Relaxed crystal structures

Co3Pt4Sb (P4/mmm), relaxed in r2SCAN:
{"group": "P4/mmm", "cell": {"a": 3.883, "c": 7.669}, "sites": [["Co", "1a", 0, 0, 0], ["Co", "1c", 0.5, 0.5, 0], ["Pt", "4i", 0, 0.5, 0.2361], ["Co", "1b", 0, 0, 0.5], ["Sb", "1d", 0.5, 0.5, 0.5]]}

Co3Ir4Sb (P4/mmm), relaxed in r2SCAN:
{"group": "P4/mmm", "cell": {"a": 3.929, "c": 7.138}, "sites": [["Co", "1a", 0, 0, 0], ["Co", "1c", 0.5, 0.5, 0], ["Ir", "4i", 0, 0.5, 0.2373], ["Co", "1b", 0, 0, 0.5], ["Sb", "1d", 0.5, 0.5, 0.5]]}

Co3Rh4Sb (P4/mmm), relaxed in r2SCAN:
{"group": "P4/mmm", "cell": {"a": 3.943, "c": 7.004}, "sites": [["Co", "1a", 0, 0, 0], ["Co", "1c", 0.5, 0.5, 0], ["Rh", "4i", 0, 0.5, 0.2388], ["Co", "1b", 0, 0, 0.5], ["Sb", "1d", 0.5, 0.5, 0.5]]}

Co4Pt3Sb (R-3m), relaxed in r2SCAN:
{"group": "R-3m", "cell": {"a": 5.498, "c": 12.931}, "sites": [["Sb", "3a", 0, 0, 0], ["Pt", "9e", 0.5, 0, 0], ["Co", "3b", 0, 0, 0.5], ["Co", "9d", 0.5, 0, 0.5]]}

Co4Pt5Sb (P4/m), relaxed in r2SCAN:
{"group": "P4/m", "cell": {"a": 6.145, "c": 3.803}, "sites": [["Sb", "1a", 0, 0, 0], ["Co", "4j", 0.4152, 0.2079, 0], ["Pt", "1d", 0.5, 0.5, 0.5], ["Pt", "4k", 0.1023, 0.3084, 0.5]]}

Co2IrSb (I-4m2), relaxed in r2SCAN:
{"group": "I-4m2", "cell": {"a": 3.887, "c": 7.276}, "sites": [["Sb", "2a", 0, 0, 0], ["Co", "2b", 0, 0, 0.5], ["Co", "2c", 0, 0.5, 0.25], ["Ir", "2d", 0, 0.5, 0.75]]}

Co3Pt4Sb (I4/mmm), relaxed in r2SCAN:
{"group": "I4/mmm", "cell": {"a": 5.563, "c": 7.552}, "sites": [["Sb", "2a", 0, 0, 0], ["Co", "2b", 0, 0, 0.5], ["Co", "4c", 0, 0.5, 0], ["Pt", "8f", 0.25, 0.25, 0.25]]}

Ir2CoSb (I4/mmm), relaxed in r2SCAN:
{"group": "I4/mmm", "cell": {"a": 4.03, "c": 7.304}, "sites": [["Ir", "4d", 0, 0.5, 0.25], ["Co", "2a", 0, 0, 0], ["Sb", "2b", 0, 0, 0.5]]}
